Relaxed structures from a DFT study of C on Si's site at the 90° Shockley partial in Si (Fd-3m)

They can include metastable forms and reference structures, such as a clean host or a free molecule. Learned potentials proposed many of the starting structures, and made any amorphous part.

The defect in the dipole's cell (CSi575), relaxed in r2SCAN:
576
Lattice="18.8433 -18.9121 -0.0004 21.0148 18.9121 -0.0003 0 0 15.3992" pbc="T T T"
Si 23.081 -12.993 0.045
Si 18.672 -12.198 0.042
Si 25.254 -12.159 0.036
Si 11.9 -9.906 0.035
Si 14.147 -9.081 0.002
Si 9.706 -5.794 0.049
Si 30.727 5.476 0.046
Si 26.259 9.05 0.002
Si 28.501 9.839 0.036
Si 15.168 12.172 0.035
Si 21.752 12.214 0.042
Si 17.337 13.016 0.044
Si 20.999 -16.153 0.107
Si 16.548 -15.342 0.097
Si 16.457 -12.984 0.051
Si 7.479 -6.669 0.055
Si 9.695 -3.376 0.07
Si 31.777 -2.908 0.13
Si 5.066 -2.753 0.113
Si 35.348 2.775 0.108
Si 8.646 2.896 0.128
C 30.746 3.415 0.053
Si 4.334 3.566 0.104
Si 32.905 6.578 0.053
Si 23.968 12.998 0.051
Si 17.23 15.372 0.104
Si 23.868 15.358 0.097
Si 19.411 16.167 0.106
Si 37.937 -0.388 0.197
Si 2.476 0.402 0.199
Si 4.736 -0.395 0.265
Si 35.682 0.421 0.263
Si 31.319 -0.644 0.535
Si 9.089 0.617 0.534
Si 29.063 -0.627 1.429
Si 11.361 0.627 1.422
Si 15.747 -0.397 1.686
Si 22.434 -0.379 1.743
Si 18.011 0.396 1.748
Si 24.705 0.415 1.676
Si 26.369 -5.924 1.839
Si 26.429 -3.586 1.798
Si 13.149 -3.479 1.821
Si 19.909 -3.538 1.821
Si 28.64 -2.905 1.781
Si 15.451 -2.744 1.815
Si 22.147 -2.728 1.809
Si 18.294 2.746 1.81
Si 25.042 2.753 1.786
Si 31.78 2.782 1.76
Si 11.777 2.91 1.782
Si 27.376 3.491 1.788
Si 13.993 3.597 1.798
Si 20.534 3.552 1.82
Si 14.054 5.936 1.839
Si 15.29 -9.843 1.93
Si 21.946 -9.844 1.917
Si 28.52 -9.797 1.862
Si 17.523 -9.056 1.916
Si 24.142 -9.037 1.905
Si 30.737 -6.784 1.858
Si 17.56 -6.693 1.873
Si 24.164 -6.693 1.862
Si 13.083 -5.862 1.878
Si 19.795 -5.898 1.863
Si 20.636 5.912 1.862
Si 27.35 5.86 1.883
Si 29.627 6.537 1.917
Si 16.261 6.706 1.862
Si 22.87 6.701 1.872
Si 9.686 6.799 1.858
Si 29.63 8.973 1.932
Si 16.281 9.05 1.905
Si 22.9 9.064 1.917
Si 11.903 9.811 1.863
Si 25.132 9.845 1.93
Si 18.476 9.86 1.915
Si 17.683 -16.14 2.028
Si 19.883 -15.349 2.024
Si 13.089 -13.023 1.978
Si 19.784 -12.994 1.974
Si 15.314 -12.212 1.969
Si 21.982 -12.199 1.964
Si 10.813 -9.043 1.956
Si 10.827 -6.633 1.958
Si 32.917 -5.982 1.968
Si 6.321 -5.896 1.984
Si 32.857 -3.652 2.044
Si 6.245 -3.521 2.024
Si 8.465 -2.652 2.031
Si 34.969 -2.726 2.033
Si 5.434 2.767 2.04
Si 34.088 3.524 1.965
Si 7.564 3.659 2.041
Si 7.507 5.992 1.967
Si 18.437 12.216 1.962
Si 25.107 12.216 1.97
Si 20.636 13.007 1.973
Si 20.528 15.363 2.022
Si 22.727 16.153 2.03
Si 1.403 -0.399 2.117
Si 39.008 0.413 2.115
Si 34.577 -0.368 2.196
Si 5.803 0.419 2.214
Si 32.286 0.43 2.325
Si 8.085 -0.313 2.394
Si 12.376 -0.307 3.417
Si 28.052 0.317 3.42
Si 25.759 -0.393 3.586
Si 14.671 0.405 3.586
Si 29.654 -3.735 3.732
Si 16.556 -3.539 3.746
Si 23.206 -3.527 3.74
Si 12.025 -2.65 3.739
Si 18.819 -2.749 3.742
Si 25.427 -2.736 3.715
Si 19.092 -0.397 3.677
Si 21.352 0.412 3.674
Si 15.002 2.749 3.714
Si 28.401 2.66 3.744
Si 21.638 2.762 3.732
Si 17.226 3.541 3.738
Si 23.914 3.548 3.725
Si 10.773 3.757 3.734
Si 18.634 -9.845 3.847
Si 25.226 -9.822 3.835
Si 20.85 -9.05 3.836
Si 27.423 -9.045 3.789
Si 14.199 -6.67 3.808
Si 20.884 -6.69 3.793
Si 27.427 -6.724 3.769
Si 29.646 -6.042 3.771
Si 16.454 -5.902 3.793
Si 23.099 -5.885 3.782
Si 30.715 3.387 3.833
Si 17.327 5.898 3.781
Si 23.98 5.91 3.789
Si 10.78 6.063 3.771
Si 12.999 6.741 3.769
Si 19.542 6.703 3.791
Si 26.232 6.675 3.808
Si 13.002 9.062 3.79
Si 19.571 9.062 3.834
Si 26.259 9.053 3.849
Si 15.199 9.837 3.836
Si 21.787 9.853 3.847
Si 16.508 -15.354 3.927
Si 16.446 -12.993 3.899
Si 23.081 -12.992 3.896
Si 18.664 -12.207 3.891
Si 25.254 -12.157 3.886
Si 11.929 -9.856 3.883
Si 14.167 -9.051 3.851
Si 7.483 -6.681 3.894
Si 9.707 -5.797 3.895
Si 9.695 -3.378 3.918
Si 35.29 2.757 3.928
Si 30.712 5.791 3.898
Si 32.945 6.658 3.898
Si 28.509 9.82 3.865
Si 15.168 12.171 3.888
Si 21.752 12.213 3.891
Si 17.337 13.014 3.891
Si 23.969 12.998 3.9
Si 17.231 15.371 3.945
Si 23.868 15.358 3.946
Si 20.999 -16.152 3.957
Si 5.066 -2.753 3.962
Si 31.773 -2.849 3.962
Si 37.924 -0.387 4.04
Si 2.476 0.402 4.048
Si 8.645 2.896 3.98
Si 4.334 3.567 3.955
Si 19.411 16.168 3.954
Si 4.735 -0.396 4.114
Si 35.658 0.411 4.106
Si 31.331 -0.557 4.346
Si 9.089 0.617 4.385
Si 29.072 -0.607 5.274
Si 11.362 0.627 5.272
Si 15.75 -0.395 5.535
Si 24.682 0.407 5.535
Si 26.437 -3.58 5.648
Si 28.652 -2.89 5.632
Si 22.419 -0.383 5.597
Si 18.014 0.396 5.596
Si 11.779 2.909 5.632
Si 13.995 3.596 5.649
Si 28.52 -9.796 5.712
Si 30.736 -6.782 5.707
Si 17.56 -6.692 5.724
Si 24.165 -6.691 5.712
Si 13.086 -5.856 5.728
Si 19.793 -5.9 5.714
Si 26.371 -5.92 5.689
Si 13.151 -3.475 5.672
Si 19.904 -3.54 5.672
Si 15.453 -2.741 5.665
Si 22.14 -2.733 5.661
Si 18.3 2.746 5.656
Si 24.981 2.752 5.665
Si 27.277 3.485 5.677
Si 20.541 3.552 5.664
Si 14.055 5.936 5.689
Si 20.636 5.912 5.711
Si 27.339 5.864 5.731
Si 16.262 6.705 5.713
Si 22.87 6.7 5.72
Si 9.685 6.799 5.708
Si 11.903 9.813 5.712
Si 13.086 -13.015 5.832
Si 19.78 -12.996 5.823
Si 15.313 -12.21 5.819
Si 21.979 -12.2 5.814
Si 15.293 -9.839 5.78
Si 21.944 -9.845 5.766
Si 17.525 -9.055 5.767
Si 10.815 -9.029 5.81
Si 24.141 -9.036 5.754
Si 10.829 -6.624 5.811
Si 32.911 -5.965 5.81
Si 6.324 -5.902 5.828
Si 31.955 2.661 5.84
Si 7.506 5.992 5.817
Si 29.596 6.625 5.812
Si 29.612 9.027 5.81
Si 16.282 9.05 5.756
Si 22.901 9.063 5.765
Si 25.133 9.846 5.779
Si 18.477 9.86 5.765
Si 18.438 12.216 5.81
Si 25.107 12.216 5.819
Si 20.637 13.006 5.822
Si 17.662 -16.142 5.868
Si 19.868 -15.353 5.867
Si 32.848 -3.628 5.88
Si 6.246 -3.525 5.871
Si 34.983 -2.751 5.886
Si 8.465 -2.654 5.88
Si 5.431 2.766 5.892
Si 34.168 3.527 5.867
Si 7.562 3.659 5.892
Si 20.528 15.363 5.871
Si 22.727 16.153 5.878
Si 1.398 -0.398 5.964
Si 38.999 0.413 5.961
Si 34.611 -0.406 6.061
Si 5.801 0.418 6.064
Si 8.084 -0.314 6.243
Si 32.335 0.332 6.229
Si 12.379 -0.305 7.267
Si 28.049 0.32 7.267
Si 25.757 -0.393 7.436
Si 14.675 0.406 7.437
Si 19.088 -0.398 7.53
Si 21.344 0.411 7.53
Si 27.421 -9.047 7.639
Si 20.885 -6.69 7.644
Si 27.425 -6.726 7.619
Si 29.643 -6.046 7.621
Si 16.454 -5.902 7.644
Si 23.1 -5.885 7.632
Si 29.652 -3.74 7.583
Si 16.555 -3.539 7.597
Si 23.206 -3.527 7.59
Si 18.817 -2.749 7.594
Si 25.428 -2.736 7.565
Si 12.027 -2.647 7.59
Si 15.008 2.749 7.564
Si 28.401 2.659 7.592
Si 21.616 2.762 7.593
Si 17.235 3.539 7.589
Si 23.876 3.55 7.597
Si 10.774 3.757 7.583
Si 17.329 5.897 7.631
Si 23.973 5.913 7.643
Si 10.78 6.063 7.621
Si 12.999 6.742 7.619
Si 19.544 6.702 7.642
Si 13.001 9.064 7.639
Si 23.078 -12.994 7.745
Si 18.666 -12.203 7.742
Si 25.252 -12.159 7.735
Si 11.93 -9.85 7.735
Si 18.636 -9.843 7.698
Si 25.224 -9.824 7.684
Si 14.168 -9.049 7.701
Si 20.852 -9.049 7.686
Si 14.199 -6.668 7.658
Si 9.707 -5.791 7.748
Si 30.718 5.793 7.747
Si 26.226 6.678 7.659
Si 19.573 9.062 7.685
Si 26.256 9.057 7.701
Si 15.196 9.845 7.682
Si 21.789 9.851 7.697
Si 28.496 9.853 7.735
Si 15.164 12.182 7.732
Si 21.753 12.212 7.741
Si 17.34 13.007 7.743
Si 20.984 -16.154 7.807
Si 16.539 -15.348 7.797
Si 16.449 -12.989 7.751
Si 7.477 -6.661 7.754
Si 9.696 -3.374 7.769
Si 31.777 -2.875 7.828
Si 5.067 -2.758 7.813
Si 35.343 2.759 7.811
Si 8.647 2.896 7.828
Si 30.727 3.38 7.766
Si 4.323 3.565 7.804
Si 32.947 6.664 7.753
Si 23.97 12.998 7.751
Si 17.238 15.359 7.801
Si 23.866 15.358 7.797
Si 19.415 16.165 7.805
Si 37.936 -0.39 7.897
Si 2.47 0.401 7.898
Si 4.732 -0.398 7.964
Si 35.679 0.406 7.963
Si 31.33 -0.596 8.227
Si 9.09 0.616 8.234
Si 29.063 -0.61 9.123
Si 11.362 0.627 9.121
Si 15.75 -0.395 9.388
Si 22.421 -0.383 9.449
Si 24.684 0.408 9.387
Si 26.371 -5.92 9.54
Si 26.436 -3.581 9.499
Si 13.151 -3.475 9.523
Si 19.905 -3.539 9.523
Si 28.649 -2.891 9.482
Si 15.453 -2.741 9.517
Si 22.141 -2.732 9.512
Si 18.015 0.396 9.451
Si 18.3 2.745 9.515
Si 24.982 2.753 9.516
Si 11.779 2.909 9.481
Si 27.278 3.486 9.524
Si 13.996 3.596 9.497
Si 20.541 3.551 9.53
Si 14.056 5.935 9.538
Si 15.293 -9.839 9.631
Si 21.945 -9.845 9.617
Si 28.52 -9.795 9.562
Si 17.525 -9.055 9.618
Si 24.141 -9.036 9.605
Si 30.737 -6.78 9.559
Si 17.561 -6.692 9.574
Si 24.165 -6.692 9.563
Si 13.086 -5.856 9.579
Si 19.794 -5.899 9.564
Si 20.636 5.912 9.565
Si 27.339 5.865 9.578
Si 16.262 6.706 9.56
Si 22.869 6.699 9.576
Si 9.685 6.799 9.557
Si 16.281 9.052 9.601
Si 22.901 9.063 9.619
Si 11.903 9.814 9.563
Si 25.133 9.845 9.633
Si 18.478 9.859 9.616
Si 17.662 -16.142 9.741
Si 19.869 -15.352 9.73
Si 13.086 -13.015 9.686
Si 19.78 -12.996 9.674
Si 15.313 -12.21 9.671
Si 21.979 -12.2 9.664
Si 10.815 -9.029 9.662
Si 10.828 -6.624 9.662
Si 32.914 -5.971 9.667
Si 6.323 -5.901 9.691
Si 32.855 -3.636 9.745
Si 6.246 -3.525 9.728
Si 34.986 -2.752 9.737
Si 8.465 -2.654 9.732
Si 5.431 2.766 9.738
Si 34.167 3.526 9.728
Si 7.562 3.659 9.739
Si 7.506 5.992 9.666
Si 29.597 6.625 9.659
Si 29.612 9.027 9.661
Si 18.438 12.215 9.665
Si 25.107 12.216 9.671
Si 20.637 13.006 9.673
Si 20.528 15.363 9.724
Si 22.726 16.153 9.731
Si 1.399 -0.398 9.819
Si 39.001 0.412 9.819
Si 31.952 2.664 9.775
Si 34.614 -0.407 9.913
Si 5.801 0.418 9.912
Si 8.084 -0.314 10.092
Si 32.337 0.328 10.09
Si 12.376 -0.307 11.117
Si 28.057 0.325 11.121
Si 25.764 -0.389 11.287
Si 14.671 0.405 11.287
Si 29.658 -3.726 11.436
Si 16.556 -3.539 11.448
Si 23.208 -3.526 11.44
Si 12.025 -2.65 11.44
Si 18.82 -2.749 11.445
Si 25.43 -2.733 11.416
Si 19.094 -0.397 11.383
Si 21.354 0.411 11.385
Si 15.002 2.749 11.415
Si 28.404 2.667 11.442
Si 17.226 3.541 11.439
Si 10.773 3.757 11.431
Si 18.635 -9.845 11.548
Si 25.227 -9.821 11.534
Si 20.85 -9.049 11.537
Si 27.424 -9.043 11.489
Si 14.199 -6.67 11.509
Si 20.885 -6.69 11.494
Si 27.429 -6.721 11.47
Si 29.647 -6.036 11.472
Si 16.454 -5.902 11.494
Si 23.1 -5.884 11.483
Si 21.638 2.761 11.455
Si 23.914 3.547 11.468
Si 17.327 5.899 11.481
Si 23.979 5.91 11.497
Si 10.78 6.062 11.47
Si 12.999 6.741 11.467
Si 19.542 6.702 11.494
Si 26.232 6.672 11.511
Si 13.002 9.061 11.488
Si 19.571 9.062 11.536
Si 15.199 9.837 11.532
Si 21.787 9.853 11.548
Si 16.447 -12.993 11.603
Si 23.082 -12.991 11.595
Si 18.665 -12.206 11.592
Si 25.255 -12.156 11.585
Si 11.928 -9.855 11.586
Si 14.167 -9.051 11.552
Si 7.481 -6.681 11.614
Si 9.706 -5.797 11.601
Si 9.695 -3.378 11.621
Si 30.712 5.792 11.598
Si 32.945 6.659 11.608
Si 26.259 9.051 11.555
Si 28.507 9.821 11.603
Si 15.168 12.171 11.582
Si 21.752 12.213 11.592
Si 17.338 13.013 11.597
Si 23.969 12.997 11.602
Si 23.867 15.358 11.647
Si 21 -16.152 11.656
Si 16.508 -15.353 11.665
Si 31.784 -2.859 11.688
Si 5.066 -2.753 11.663
Si 2.477 0.402 11.748
Si 35.289 2.758 11.693
Si 8.645 2.896 11.676
Si 30.714 3.387 11.699
Si 4.335 3.567 11.653
Si 17.231 15.368 11.66
Si 19.41 16.168 11.658
Si 4.736 -0.396 11.814
Si 37.927 -0.387 11.754
Si 35.661 0.408 11.825
Si 31.34 -0.571 12.095
Si 9.088 0.617 12.083
Si 29.081 -0.6 12.975
Si 11.36 0.627 12.971
Si 15.748 -0.397 13.237
Si 24.708 0.416 13.245
Si 26.44 -3.576 13.349
Si 28.652 -2.882 13.336
Si 22.437 -0.38 13.305
Si 18.012 0.396 13.299
Si 11.777 2.91 13.331
Si 13.992 3.597 13.348
Si 28.52 -9.797 13.411
Si 30.737 -6.785 13.406
Si 17.561 -6.693 13.424
Si 24.168 -6.689 13.412
Si 13.083 -5.862 13.43
Si 19.795 -5.898 13.415
Si 26.372 -5.916 13.39
Si 13.149 -3.479 13.373
Si 19.909 -3.538 13.374
Si 15.451 -2.744 13.366
Si 22.147 -2.729 13.364
Si 18.294 2.746 13.361
Si 25.043 2.754 13.395
Si 27.381 3.485 13.426
Si 20.534 3.552 13.374
Si 14.054 5.936 13.388
Si 20.636 5.912 13.414
Si 27.35 5.857 13.428
Si 16.261 6.706 13.411
Si 22.87 6.701 13.425
Si 9.686 6.798 13.407
Si 11.904 9.81 13.411
Si 13.089 -13.022 13.538
Si 19.784 -12.993 13.523
Si 15.315 -12.211 13.521
Si 21.982 -12.198 13.513
Si 15.291 -9.843 13.481
Si 21.947 -9.843 13.466
Si 17.523 -9.056 13.468
Si 10.812 -9.043 13.516
Si 24.143 -9.034 13.455
Si 10.826 -6.633 13.514
Si 32.917 -5.982 13.513
Si 6.321 -5.897 13.536
Si 7.507 5.992 13.516
Si 29.627 8.976 13.538
Si 16.281 9.05 13.453
Si 22.9 9.064 13.468
Si 25.133 9.844 13.482
Si 18.476 9.86 13.466
Si 18.437 12.216 13.514
Si 25.107 12.215 13.521
Si 20.636 13.007 13.523
Si 17.683 -16.14 13.58
Si 19.883 -15.349 13.572
Si 32.857 -3.652 13.589
Si 6.245 -3.521 13.575
Si 8.465 -2.652 13.581
Si 34.97 -2.73 13.594
Si 5.434 2.767 13.589
Si 34.087 3.526 13.623
Si 7.564 3.659 13.59
Si 29.623 6.542 13.552
Si 20.528 15.363 13.573
Si 22.727 16.153 13.58
Si 1.404 -0.399 13.666
Si 39.009 0.413 13.666
Si 34.577 -0.376 13.779
Si 5.803 0.419 13.763
Si 31.781 2.768 13.849
Si 8.084 -0.313 13.943
Si 32.278 0.388 13.99
Si 12.375 -0.306 14.966
Si 28.164 0.413 14.972
Si 25.828 -0.343 15.136
Si 14.671 0.405 15.136
Si 19.088 -0.4 15.229
Si 21.347 0.41 15.229
Si 27.421 -9.05 15.338
Si 20.893 -6.682 15.343
Si 27.423 -6.73 15.318
Si 29.642 -6.054 15.319
Si 16.445 -5.914 15.343
Si 23.11 -5.871 15.332
Si 29.646 -3.75 15.282
Si 16.55 -3.547 15.297
Si 23.228 -3.508 15.289
Si 18.815 -2.753 15.293
Si 25.457 -2.702 15.264
Si 12.025 -2.649 15.289
Si 15.001 2.75 15.264
Si 21.625 2.761 15.293
Si 28.738 2.778 15.315
Si 17.226 3.541 15.289
Si 23.894 3.549 15.296
Si 10.773 3.758 15.282
Si 17.327 5.898 15.331
Si 23.98 5.911 15.343
Si 10.78 6.063 15.32
Si 12.999 6.742 15.318
Si 19.541 6.703 15.342
Si 13.001 9.063 15.339
Si 18.641 -9.838 15.397
Si 25.224 -9.825 15.384
Si 20.856 -9.043 15.386
Si 14.187 -6.69 15.358
Si 26.237 6.67 15.359
Si 19.571 9.062 15.385
Si 15.199 9.838 15.384
Si 21.786 9.853 15.397
